Relaxed structures from a DFT study of randomly placed Mo vacancies in MoSi2 (I4/mmm); 5.8 per 100 lattice sites, or 17% of the Mo sites

They can include metastable forms, forms that only their symmetry keeps from distorting, and reference structures, such as a clean host or a free molecule. Many lattices were held, and may come from another functional. Learned potentials proposed many of the starting structures, and made any amorphous part.

A periodic cell (52 Mo and 126 Si atoms), relaxed in PBEsol with the lattice free:
178
Lattice="-11.0333 4.7786 3.9278 6.2859 9.5153 7.8525 1.5648 7.922 -11.764" pbc="T T T"
Si 1.72 7.765 -9.075
Si -1.441 11.163 -9.059
Si 1.169 10.733 -9.033
Mo -3.16 9.52 -7.85
Mo -0.026 6.311 -7.846
Mo 3.129 9.527 -7.828
Si -1.535 8.011 -6.592
Si 1.366 8.078 -6.605
Si -7.855 11.109 -6.569
Si 1.818 11.454 -6.649
Si 1.533 14.14 -6.617
Si -1.503 14.192 -6.58
Si -4.738 11.12 -6.519
Si -1.704 11.071 -6.506
Si -3.013 6.2 -5.185
Si -0.082 6.274 -5.202
Si -6.165 9.404 -5.158
Si -3.32 9.382 -5.172
Si 3.111 9.497 -5.222
Si -0.012 9.552 -5.231
Si -0.051 12.637 -5.237
Si -6.358 12.676 -5.179
Si -3.193 12.712 -5.217
Si -3.171 15.844 -5.201
Si 3.114 15.841 -5.226
Si 6.274 15.829 -5.224
Si 3.187 12.687 -5.135
Mo 1.556 4.761 -3.926
Mo -1.596 7.944 -3.933
Mo 1.528 7.915 -3.919
Mo -4.747 11.128 -3.902
Mo -1.622 11.077 -3.922
Mo 1.552 11.105 -3.947
Mo -4.766 14.285 -3.917
Mo -1.59 14.274 -3.917
Mo 1.542 14.261 -3.935
Mo 4.707 14.259 -3.927
Mo -1.608 17.448 -3.908
Mo 4.705 17.421 -3.904
Mo -4.743 17.459 -3.905
Si -0.146 6.217 -2.727
Si -6.187 6.472 -2.693
Si -3.3 6.487 -2.651
Si -9.394 9.576 -2.653
Si -6.528 9.757 -2.682
Si -6.409 12.638 -2.657
Si -0.04 12.672 -2.663
Si -0.016 15.859 -2.652
Si -0.039 3.212 -2.649
Si -3.241 9.441 -2.622
Si -0.022 9.51 -2.626
Si 3.089 9.495 -2.601
Si -3.175 12.708 -2.598
Si 3.116 12.682 -2.602
Si -3.164 15.84 -2.612
Si 6.287 15.846 -2.614
Si -6.362 15.913 -2.631
Si 3.125 15.853 -2.605
Si -4.732 4.78 -1.264
Si 1.539 4.774 -1.27
Si 1.454 7.83 -1.266
Si -7.832 7.908 -1.272
Si -1.544 7.897 -1.28
Si -4.716 11.111 -1.287
Si -1.582 11.108 -1.265
Si 1.483 11.139 -1.267
Si 4.697 11.08 -1.283
Si -7.946 11.163 -1.262
Si -4.763 14.275 -1.295
Si -1.489 14.27 -1.27
Si 1.435 14.265 -1.27
Si 4.689 14.261 -1.307
Si -1.527 17.401 -1.254
Si 1.497 17.395 -1.257
Si -4.718 17.454 -1.283
Si 4.718 17.459 -1.25
Si -1.489 4.872 -1.208
Si -4.831 7.885 -1.207
Mo 0.004 3.142 0.007
Mo -3.101 3.184 0.022
Mo -3.135 6.342 0.03
Mo 3.107 6.332 0.012
Mo -3.184 9.495 0.023
Mo -0.021 9.514 0
Mo 3.106 9.506 0
Mo -6.34 9.551 0.011
Mo -6.317 12.694 0.013
Mo -3.128 12.71 0.011
Mo 3.101 12.685 -0.004
Mo 6.275 12.689 0.004
Mo 3.113 15.842 0.005
Mo -6.305 15.868 0.031
Mo -3.132 15.861 0.009
Mo -3.154 19.048 0.009
Mo -0.005 19.054 0.02
Si -1.588 1.501 1.218
Si -4.838 7.849 1.227
Si 1.377 14.255 1.248
Si 1.488 17.343 1.24
Si -4.704 4.751 1.303
Si -1.443 4.807 1.292
Si 1.471 4.783 1.274
Si -7.788 4.858 1.266
Si -7.895 7.95 1.299
Si -1.53 7.907 1.311
Si 1.495 7.876 1.286
Si -7.907 11.123 1.323
Si -4.715 11.119 1.314
Si -1.556 11.136 1.276
Si 4.693 11.08 1.29
Si 1.506 11.174 1.283
Si 4.682 14.248 1.268
Si -4.717 14.276 1.314
Si -1.369 14.34 1.259
Si -1.565 17.439 1.292
Si -4.708 17.47 1.314
Si -6.287 3.2 2.608
Si 3.102 6.281 2.65
Si -9.445 6.37 2.613
Si -0.011 9.536 2.63
Si 3.093 9.511 2.613
Si -6.345 12.706 2.642
Si -3.118 12.724 2.628
Si -3.149 15.849 2.623
Si -0.039 6.301 2.678
Si -3.252 6.443 2.675
Si -6.295 9.521 2.655
Si -3.203 9.467 2.652
Si -0.024 12.673 2.683
Si 3.174 12.747 2.658
Si 6.264 12.735 2.65
Si 0.124 15.992 2.742
Si -3.088 19.097 2.664
Si -6.19 6.488 2.763
Mo -7.862 4.782 3.916
Mo -4.734 4.766 3.921
Mo 1.546 7.913 3.93
Mo 4.714 7.947 3.931
Mo -7.891 7.965 3.931
Mo -1.581 7.957 3.946
Mo -4.75 11.126 3.928
Mo -1.593 11.105 3.942
Mo 1.579 11.102 3.945
Mo 4.726 11.108 3.922
Mo -4.738 14.274 3.935
Mo -1.546 14.323 3.943
Mo 1.561 14.264 3.947
Mo -1.602 17.457 3.931
Si 3.112 6.314 5.176
Si -6.309 6.415 5.223
Si -6.254 9.47 5.201
Si -3.241 9.471 5.182
Si -0.005 9.536 5.242
Si 3.135 9.517 5.223
Si -6.355 12.695 5.237
Si -3.129 12.73 5.234
Si -0.007 12.679 5.241
Si 3.239 12.796 5.211
Si -3.182 15.89 5.238
Si -9.464 6.387 5.253
Si -1.585 7.951 6.539
Si -1.614 11.11 6.548
Si 4.72 11.094 6.539
Si -8 8.057 6.59
Si -4.734 11.141 6.558
Si 1.611 11.141 6.556
Si -4.726 14.286 6.554
Si -1.491 14.384 6.593
Mo -0.002 12.71 7.848
Mo -0.007 9.543 7.853
Mo -3.145 12.719 7.854
Mo -3.144 15.884 7.853
Si -1.585 11.131 9.15
Si -4.723 14.293 9.147
Si -4.709 11.128 9.155
Si 1.585 11.123 9.172
Si -3.131 12.728 10.469
Mo -4.729 14.282 11.768

A periodic cell (52 Mo and 126 Si atoms), relaxed in PBEsol with the lattice free:
178
Lattice="-11.0854 4.7189 3.9252 6.3426 9.4634 7.8415 -1.5733 7.8826 -11.7676" pbc="T T T"
Si -1.562 7.879 -9.12
Mo -6.325 9.473 -7.854
Mo -3.164 9.481 -7.838
Mo -0.004 9.464 -7.836
Si -4.748 7.898 -6.558
Si -1.534 7.851 -6.568
Si -4.756 11.047 -6.563
Si -10.984 11.117 -6.628
Si -7.952 11.065 -6.563
Si -8.132 13.988 -6.584
Si -1.589 11.056 -6.543
Si 1.622 14.184 -6.537
Si 0.062 6.216 -5.167
Si -3.168 6.32 -5.229
Si -9.615 9.431 -5.199
Si -6.302 9.523 -5.213
Si -3.183 9.491 -5.187
Si 0.003 9.465 -5.233
Si -6.283 12.586 -5.197
Si -3.207 12.579 -5.191
Si -0.002 12.639 -5.226
Si -6.379 15.748 -5.236
Si -3.161 15.747 -5.194
Si 0.075 15.817 -5.182
Si 3.149 15.824 -5.177
Si -9.6 12.527 -5.149
Mo -1.592 4.733 -3.902
Mo -7.921 7.886 -3.925
Mo -4.757 7.884 -3.937
Mo -1.557 7.858 -3.928
Mo -7.918 11.03 -3.92
Mo -1.565 11.033 -3.92
Mo 1.607 11.051 -3.931
Mo -7.921 14.189 -3.939
Mo -4.739 14.189 -3.906
Mo -1.567 14.193 -3.921
Mo 1.615 14.194 -3.924
Mo -7.885 17.344 -3.912
Mo -4.722 17.314 -3.908
Mo -1.573 17.328 -3.928
Si 0.112 6.226 -2.709
Si -9.582 9.449 -2.721
Si -6.276 9.523 -2.672
Si -3.185 9.483 -2.67
Si -3.207 12.54 -2.668
Si -9.505 12.603 -2.658
Si 0.087 15.825 -2.667
Si 3.184 15.797 -2.652
Si -0.002 3.137 -2.612
Si -6.362 6.321 -2.626
Si -3.166 6.312 -2.618
Si 0.016 9.448 -2.623
Si -6.28 12.563 -2.646
Si 0 12.636 -2.616
Si 3.241 12.649 -2.611
Si -6.341 15.748 -2.626
Si -3.126 15.743 -2.637
Si -9.488 15.769 -2.629
Si -4.769 4.721 -1.301
Si -1.552 4.762 -1.264
Si -1.521 7.823 -1.3
Si -4.768 7.884 -1.319
Si 1.641 7.87 -1.331
Si -7.955 7.952 -1.303
Si -7.937 10.993 -1.295
Si -4.741 11.027 -1.275
Si -1.553 11.018 -1.302
Si 1.607 11.026 -1.301
Si -7.885 14.159 -1.324
Si -1.607 14.221 -1.277
Si 1.612 14.174 -1.309
Si -4.68 17.276 -1.267
Si -1.624 17.276 -1.259
Si -7.874 17.353 -1.291
Si 1.599 17.364 -1.284
Si -10.994 8.002 -1.209
Si -4.68 14.225 -1.246
Mo 0.005 0.032 0.001
Mo -3.182 3.146 0.005
Mo -0.003 3.199 0.003
Mo -9.505 6.327 -0.02
Mo -6.344 6.322 -0.011
Mo -3.181 6.301 -0.002
Mo -3.16 9.426 0.003
Mo 0.032 9.419 -0.016
Mo 3.187 9.434 0.004
Mo -6.342 9.455 -0.004
Mo -9.493 12.609 -0.027
Mo -6.325 12.572 -0.002
Mo -3.146 12.594 -0.015
Mo 0.029 12.587 0.002
Mo 3.217 12.603 -0.001
Mo -6.319 15.742 -0.002
Mo 0.024 15.764 -0.01
Mo 3.187 15.771 -0.008
Mo -6.271 18.924 0.022
Mo -3.144 18.919 -0.001
Si -1.449 7.743 1.173
Si 1.631 7.712 1.225
Si -7.987 10.948 1.23
Si -4.637 17.226 1.199
Si -1.624 1.543 1.274
Si -4.761 4.736 1.316
Si -7.891 4.769 1.286
Si -1.589 4.761 1.297
Si 1.491 4.933 1.276
Si -4.773 7.868 1.262
Si -7.984 7.958 1.284
Si -4.731 11 1.312
Si -1.573 10.992 1.301
Si 1.599 11.002 1.299
Si -7.888 14.174 1.303
Si -4.732 14.163 1.286
Si 1.598 14.172 1.298
Si 4.726 14.19 1.319
Si -1.671 14.275 1.255
Si -1.562 17.368 1.296
Si -6.378 3.204 2.645
Si -3.17 3.176 2.621
Si 0.002 3.165 2.607
Si 3.198 6.282 2.649
Si 0.017 9.403 2.628
Si 3.19 9.453 2.607
Si -6.379 12.513 2.646
Si -3.142 12.584 2.603
Si -0.009 12.611 2.616
Si 3.176 12.6 2.627
Si -0.007 15.757 2.611
Si -9.442 6.28 2.656
Si -6.298 6.425 2.696
Si -3.196 6.475 2.695
Si -3.079 9.228 2.676
Si -6.176 9.284 2.71
Si -6.298 15.748 2.65
Si -3.246 15.837 2.692
Si -6.127 18.933 2.663
Si -0.132 6.453 2.761
Si -9.505 9.614 2.76
Mo -4.759 4.746 3.921
Mo -1.615 4.759 3.942
Mo 1.569 4.751 3.913
Mo -7.983 7.919 3.93
Mo 1.619 7.881 3.937
Mo -4.707 11.006 3.914
Mo -1.58 10.983 3.913
Mo 1.597 11.033 3.919
Mo 4.77 11.047 3.908
Mo -4.739 14.157 3.919
Mo -1.578 14.167 3.912
Mo 1.595 14.208 3.918
Si -9.47 6.298 5.218
Si -3.212 6.403 5.212
Si -0.038 6.355 5.226
Si -3.178 9.328 5.189
Si -0.035 9.392 5.181
Si -6.377 9.504 5.178
Si 3.196 9.48 5.191
Si -6.376 12.51 5.176
Si -3.154 12.582 5.224
Si 0.019 12.582 5.212
Si 3.172 12.625 5.234
Si -6.25 15.804 5.191
Si -3.19 15.782 5.175
Si -7.923 7.911 6.532
Si -4.717 11.013 6.547
Si -1.579 11.017 6.531
Si -4.764 14.172 6.529
Si -1.582 14.206 6.538
Si 1.636 10.957 6.585
Si 4.72 11.018 6.578
Mo -0.007 12.619 7.838
Mo -6.324 12.597 7.858
Mo -3.153 12.629 7.851
Si 1.581 11.011 9.119
Si -1.571 11.045 9.15
Si -4.708 11.059 9.172
Si -4.744 14.191 9.152
Si -3.081 12.702 10.491

A periodic cell (52 Mo and 126 Si atoms), relaxed in PBEsol with the lattice free:
178
Lattice="-4.743 -4.7267 11.7741 -9.4575 9.4816 0.0235 -6.309 -9.5045 -7.8642" pbc="T T T"
Mo -12.599 -3.197 -7.845
Si -7.895 -7.945 -6.572
Si -10.985 -4.76 -6.553
Si -14.207 -1.675 -6.565
Si -9.467 -6.356 -5.26
Si -6.344 -6.281 -5.218
Si -12.53 -3.251 -5.184
Si -9.046 -2.922 -5.165
Si -15.749 -0.017 -5.206
Si -12.603 -0.047 -5.215
Mo -4.716 -4.761 -3.961
Mo -7.891 -7.899 -3.947
Mo -14.183 -4.755 -3.921
Mo -17.345 -1.597 -3.908
Mo -14.16 -1.614 -3.921
Mo -10.98 -1.63 -3.9
Mo -11.018 1.546 -3.918
Mo -14.178 1.56 -3.913
Si -9.876 -3.836 -2.989
Si -12.606 -6.334 -2.654
Si -9.483 -6.268 -2.723
Si -6.314 -6.31 -2.674
Si -6.312 -3.235 -2.675
Si -9.477 -9.49 -2.643
Si -15.766 -3.173 -2.617
Si -12.573 -3.195 -2.624
Si -3.125 -3.209 -2.635
Si -9.339 -0.122 -2.624
Si -6.396 -0.086 -2.64
Si -15.771 -0.017 -2.619
Si -12.595 -0.011 -2.613
Si -12.538 3.236 -2.638
Si -9.482 3.152 -2.645
Si -11.043 -7.89 -1.332
Si -7.892 -7.876 -1.346
Si -14.19 -4.77 -1.303
Si -4.786 -4.701 -1.291
Si -4.799 -1.664 -1.283
Si -17.408 -1.649 -1.26
Si -14.184 -1.582 -1.295
Si -11.02 -1.566 -1.252
Si -1.54 -1.597 -1.278
Si -4.75 1.543 -1.297
Si -14.17 1.603 -1.302
Si -11.028 1.568 -1.301
Si -7.867 1.601 -1.306
Si -7.929 4.776 -1.266
Si -8.112 -4.221 -1.247
Si -10.939 4.829 -1.199
Si -10.968 -4.64 -1.07
Si -7.931 -1.743 -1.101
Mo -12.615 -9.483 0.007
Mo -9.481 -9.493 -0.025
Mo -12.601 -6.308 -0.022
Mo -9.455 -6.316 -0.024
Mo -6.345 -6.284 -0.042
Mo -15.769 -3.19 0.002
Mo -12.625 -3.15 0.025
Mo -3.171 -3.163 0.013
Mo -15.777 -0.001 -0.015
Mo -12.618 0.002 0.014
Mo -9.462 0.031 0.032
Mo -6.33 -0.019 0.009
Mo -3.172 -0.033 0.007
Mo -12.606 3.192 -0.012
Mo -9.456 3.157 0.019
Mo -6.287 3.167 0.016
Mo -9.446 9.454 0.029
Si -14.259 -7.978 1.242
Si -7.892 -7.919 1.219
Si -7.863 -4.681 1.247
Si -10.99 -11.129 1.261
Si -11.019 -7.883 1.299
Si -14.187 -4.766 1.311
Si -11.002 -4.75 1.34
Si -17.436 -4.739 1.281
Si -4.814 -4.723 1.277
Si -17.411 -1.656 1.258
Si -10.945 -1.652 1.289
Si -4.844 -1.681 1.28
Si -14.216 -1.553 1.316
Si -1.53 -1.638 1.266
Si -14.231 1.631 1.284
Si -11.068 1.592 1.309
Si -7.857 1.621 1.336
Si -4.735 1.56 1.295
Si -11 4.791 1.287
Si -7.934 4.79 1.281
Si -7.911 -1.507 1.36
Si -12.573 -9.515 2.611
Si -9.411 -9.451 2.641
Si -6.495 -6.361 2.645
Si -15.793 -6.303 2.62
Si -12.602 -6.341 2.597
Si -15.762 -3.181 2.628
Si -3.187 -3.15 2.632
Si -12.611 -3.134 2.645
Si -15.839 0.027 2.642
Si -12.625 -0.008 2.627
Si -6.306 0.016 2.637
Si -3.171 -0.041 2.604
Si -12.654 3.193 2.619
Si -9.468 3.166 2.643
Si -9.273 -6.355 2.652
Si -18.927 -3.193 2.659
Si -9.365 -3.192 2.661
Si -6.414 -3.202 2.691
Si -9.485 0.033 2.653
Si -6.24 3.252 2.678
Si -9.45 6.336 2.674
Mo -11.042 -11.098 3.905
Mo -14.169 -7.908 3.937
Mo -11.008 -7.911 3.926
Mo -17.346 -4.753 3.931
Mo -14.163 -4.749 3.923
Mo -10.988 -4.742 3.913
Mo -4.776 -4.729 3.93
Mo -17.353 -1.607 3.919
Mo -14.218 -1.568 3.936
Mo -11.031 -1.57 3.932
Mo -4.748 -1.58 3.938
Mo -14.246 1.602 3.913
Mo -11.073 1.602 3.939
Mo -4.74 1.584 3.916
Mo -11.049 4.757 3.945
Mo -7.899 -1.544 3.954
Mo -7.896 1.585 3.963
Si -12.549 -6.264 5.135
Si -15.9 0.094 5.131
Si -12.623 -9.512 5.205
Si -9.437 -9.47 5.197
Si -9.278 -6.375 5.205
Si -15.749 -6.342 5.246
Si -6.471 -6.251 5.192
Si -15.742 -3.198 5.236
Si -9.415 -3.214 5.203
Si -6.406 -3.187 5.21
Si -3.18 -3.158 5.201
Si -12.615 -3.106 5.24
Si -12.645 0.002 5.224
Si -9.485 0.026 5.221
Si -18.922 -3.153 5.252
Si -6.291 0.001 5.258
Si -12.653 3.138 5.252
Si -9.494 3.178 5.258
Si -7.762 -8.012 6.633
Si -11.126 -7.888 6.589
Si -14.111 -4.779 6.589
Si -11.046 -4.765 6.576
Si -7.906 -4.73 6.603
Si -4.722 -4.715 6.571
Si -17.3 -1.577 6.587
Si -4.713 -1.643 6.585
Si -14.318 -1.482 6.575
Si -10.984 -1.541 6.579
Si -7.944 -1.505 6.61
Si -10.997 1.539 6.593
Si -14.269 1.584 6.555
Si -7.918 1.561 6.602
Si -11.126 4.786 6.619
Mo -9.485 -6.321 7.845
Mo -12.613 -3.161 7.848
Mo -6.342 -6.31 7.858
Mo -6.317 -3.16 7.866
Mo -9.459 -3.144 7.87
Mo -12.63 0.005 7.855
Mo -12.643 3.141 7.878
Mo -9.466 3.167 7.868
Si -4.672 -4.685 9.118
Si -11.007 -1.522 9.134
Si -7.935 -1.505 9.135
Si -14.315 1.486 9.068
Si -10.982 1.535 9.13
Si -7.914 -4.762 9.185
Si -6.344 -3.164 10.473
Si -9.461 0.011 10.522
Si -12.687 3.057 10.521
Mo -7.887 -1.57 11.762
